Relaxed structures from a DFT study of SiCl2 adsorbed on Ru(0001), with a full layer of H in fcc hollows

They can include metastable forms and reference structures, such as a clean host or a free molecule. Learned potentials proposed many of the starting structures, and made any amorphous part.

A slab (Cl2H16Ru64Si), relaxed in r2SCAN+rVV10 with the first 32 atoms held:
83
Lattice="10.788 0 0 -5.394 9.3427 0 0 0 28" pbc="T T F"
Ru 0 1.557 5
Ru 2.697 1.557 5
Ru 5.394 1.557 5
Ru 8.091 1.557 5
Ru -1.349 3.893 5
Ru 1.349 3.893 5
Ru 4.045 3.893 5
Ru 6.743 3.893 5
Ru -2.697 6.229 5
Ru 0 6.229 5
Ru 2.697 6.229 5
Ru 5.394 6.229 5
Ru -4.045 8.564 5
Ru -1.349 8.564 5
Ru 1.349 8.564 5
Ru 4.045 8.564 5
Ru 1.349 0.779 7.126
Ru 4.045 0.779 7.126
Ru 6.743 0.779 7.126
Ru 9.44 0.779 7.126
Ru 0 3.114 7.126
Ru 2.697 3.114 7.126
Ru 5.394 3.114 7.126
Ru 8.091 3.114 7.126
Ru -1.349 5.45 7.126
Ru 1.349 5.45 7.126
Ru 4.045 5.45 7.126
Ru 6.743 5.45 7.126
Ru -2.697 7.786 7.126
Ru 0 7.786 7.126
Ru 2.697 7.786 7.126
Ru 5.394 7.786 7.126
Ru 2.704 1.549 9.226
Ru 0.007 1.555 9.229
Ru 5.393 1.558 9.235
Ru 8.099 1.555 9.22
Ru -1.347 3.899 9.23
Ru 1.353 3.891 9.229
Ru 4.056 3.893 9.223
Ru 6.743 3.885 9.219
Ru -2.693 6.229 9.24
Ru -0.004 6.227 9.239
Ru 2.703 6.224 9.233
Ru 5.404 6.23 9.225
Ru -4.039 8.555 9.238
Ru -1.352 8.562 9.247
Ru 1.35 8.56 9.216
Ru 4.059 8.559 9.248
Ru 1.344 0.794 11.325
Ru 4.068 0.811 11.333
Ru 6.752 0.774 11.322
Ru 9.44 0.786 11.331
Ru 0 3.118 11.331
Ru 2.705 3.116 11.329
Ru 5.388 3.103 11.334
Ru 8.103 3.087 11.317
Ru -1.311 5.429 11.323
Ru 4.043 5.444 11.323
Ru 1.352 5.451 11.336
Ru 0.035 7.788 11.324
Ru 2.693 7.79 11.328
Ru 5.394 7.787 11.323
Ru 6.726 5.464 11.419
Ru -2.714 7.797 11.536
H 2.716 0.105 12.347
H 8.027 4.615 12.313
H -1.257 7.022 12.325
H 3.991 6.992 12.332
H 0.006 0.036 12.354
H 5.398 -0.001 12.368
H -1.344 2.343 12.379
H 1.349 2.342 12.361
H 4.058 2.346 12.386
H 6.754 2.329 12.362
H 0.025 4.657 12.383
H 2.703 4.671 12.365
H 5.446 4.673 12.391
H 1.362 6.997 12.381
H 2.714 9.338 12.373
H -2.773 7.937 13.213
Si -3.719 6.553 13.44
Cl 5.609 7.382 14.647
Cl -2.458 5.707 14.85

A slab (Cl2H16Ru64Si), relaxed in rev-vdW-DF2 with the first 32 atoms held:
83
Lattice="10.8452 0 0 -5.4226 9.3922 0 0 0 28.1484" pbc="T T F"
Ru 0 1.565 5.027
Ru 2.711 1.565 5.027
Ru 5.423 1.565 5.027
Ru 8.134 1.565 5.027
Ru -1.356 3.914 5.027
Ru 1.356 3.914 5.027
Ru 4.066 3.914 5.027
Ru 6.779 3.914 5.027
Ru -2.711 6.262 5.027
Ru 0 6.262 5.027
Ru 2.711 6.262 5.027
Ru 5.423 6.262 5.027
Ru -4.066 8.609 5.027
Ru -1.356 8.609 5.027
Ru 1.356 8.609 5.027
Ru 4.066 8.609 5.027
Ru 1.356 0.783 7.164
Ru 4.066 0.783 7.164
Ru 6.779 0.783 7.164
Ru 9.49 0.783 7.164
Ru 0 3.131 7.164
Ru 2.711 3.131 7.164
Ru 5.423 3.131 7.164
Ru 8.134 3.131 7.164
Ru -1.356 5.479 7.164
Ru 1.356 5.479 7.164
Ru 4.066 5.479 7.164
Ru 6.779 5.479 7.164
Ru -2.711 7.827 7.164
Ru 0 7.827 7.164
Ru 2.711 7.827 7.164
Ru 5.423 7.827 7.164
Ru 0.007 1.563 9.277
Ru 2.718 1.558 9.275
Ru 5.422 1.566 9.282
Ru 8.141 1.563 9.27
Ru -1.355 3.919 9.278
Ru 1.36 3.911 9.277
Ru 4.077 3.913 9.272
Ru 6.779 3.906 9.269
Ru -2.708 6.261 9.29
Ru -0.003 6.26 9.286
Ru 2.717 6.257 9.281
Ru 5.432 6.262 9.273
Ru -4.061 8.602 9.286
Ru -1.359 8.607 9.299
Ru 1.357 8.606 9.266
Ru 4.08 8.605 9.294
Ru 1.353 0.797 11.384
Ru 4.087 0.814 11.394
Ru 6.787 0.779 11.383
Ru 9.489 0.79 11.39
Ru 0 3.134 11.39
Ru 2.719 3.133 11.389
Ru 5.416 3.12 11.393
Ru 8.146 3.106 11.377
Ru -1.319 5.459 11.383
Ru 1.36 5.48 11.395
Ru 4.064 5.474 11.382
Ru 0.033 7.828 11.385
Ru 2.707 7.831 11.386
Ru 5.422 7.828 11.382
Ru 6.762 5.496 11.474
Ru -2.728 7.837 11.564
H 0.007 0.029 12.423
H 2.731 0.109 12.417
H 6.788 2.344 12.431
H -1.349 2.353 12.447
H 1.355 2.354 12.43
H 8.083 4.645 12.381
H 2.716 4.696 12.433
H 1.371 7.035 12.448
H 4.02 7.033 12.404
H -1.261 7.051 12.395
H 0.002 9.39 12.436
H 2.726 9.389 12.44
H 4.078 2.359 12.454
H 0.022 4.683 12.451
H 5.467 4.692 12.454
H -2.802 7.957 13.269
Si -3.761 6.592 13.515
Cl 5.625 7.445 14.733
Cl -2.498 5.734 14.939

A slab (Cl2H16Ru64Si), relaxed in vdW-DF2 with the first 32 atoms held:
83
Lattice="11.1785 0 0 -5.5893 9.6809 0 0 0 29.0136" pbc="T T F"
Ru 0 1.613 5.181
Ru 2.795 1.613 5.181
Ru 5.589 1.613 5.181
Ru 8.384 1.613 5.181
Ru -1.398 4.034 5.181
Ru 1.398 4.034 5.181
Ru 4.191 4.034 5.181
Ru 6.987 4.034 5.181
Ru -2.795 6.455 5.181
Ru 0 6.455 5.181
Ru 2.795 6.455 5.181
Ru 5.589 6.455 5.181
Ru -4.191 8.874 5.181
Ru -1.398 8.874 5.181
Ru 1.398 8.874 5.181
Ru 4.191 8.874 5.181
Ru 1.398 0.807 7.384
Ru 4.191 0.807 7.384
Ru 6.987 0.807 7.384
Ru 9.782 0.807 7.384
Ru 0 3.227 7.384
Ru 2.795 3.227 7.384
Ru 5.589 3.227 7.384
Ru 8.384 3.227 7.384
Ru -1.398 5.647 7.384
Ru 1.398 5.647 7.384
Ru 4.191 5.647 7.384
Ru 6.987 5.647 7.384
Ru -2.795 8.068 7.384
Ru 0 8.068 7.384
Ru 2.795 8.068 7.384
Ru 5.589 8.068 7.384
Ru 1.399 8.871 9.546
Ru 0.008 1.612 9.562
Ru 2.802 1.607 9.561
Ru 5.589 1.615 9.567
Ru 8.393 1.612 9.552
Ru -1.396 4.038 9.561
Ru 1.402 4.032 9.563
Ru 4.204 4.034 9.556
Ru 6.986 4.031 9.557
Ru 2.801 6.449 9.567
Ru -2.796 6.453 9.578
Ru 0 6.452 9.569
Ru 5.604 6.451 9.556
Ru -4.182 8.865 9.568
Ru -1.406 8.87 9.595
Ru 4.204 8.871 9.58
Ru 1.392 0.82 11.731
Ru 4.217 0.847 11.744
Ru 6.996 0.802 11.732
Ru 9.779 0.819 11.741
Ru -0.001 3.231 11.743
Ru 2.804 3.229 11.74
Ru 5.58 3.214 11.742
Ru 8.4 3.194 11.724
Ru -1.352 5.623 11.72
Ru 4.192 5.644 11.728
Ru 1.401 5.65 11.746
Ru 0.043 8.071 11.733
Ru 2.784 8.074 11.738
Ru 5.59 8.071 11.709
Ru 6.968 5.688 11.883
Ru -2.826 8.071 11.924
H 0.001 0.022 12.745
H 2.824 0.093 12.728
H 8.34 4.785 12.691
H -1.306 7.277 12.698
H 4.146 7.259 12.719
H 5.591 -0.001 12.762
H 8.396 0 12.768
H -1.387 2.428 12.782
H 1.396 2.429 12.755
H 4.195 2.437 12.791
H 6.994 2.416 12.754
H 0.022 4.827 12.781
H 2.796 4.843 12.758
H 5.63 4.827 12.785
H 1.414 7.248 12.786
H -2.997 8.08 13.701
Si -3.877 6.741 14.003
Cl 5.798 7.568 15.223
Cl -2.578 5.857 15.411
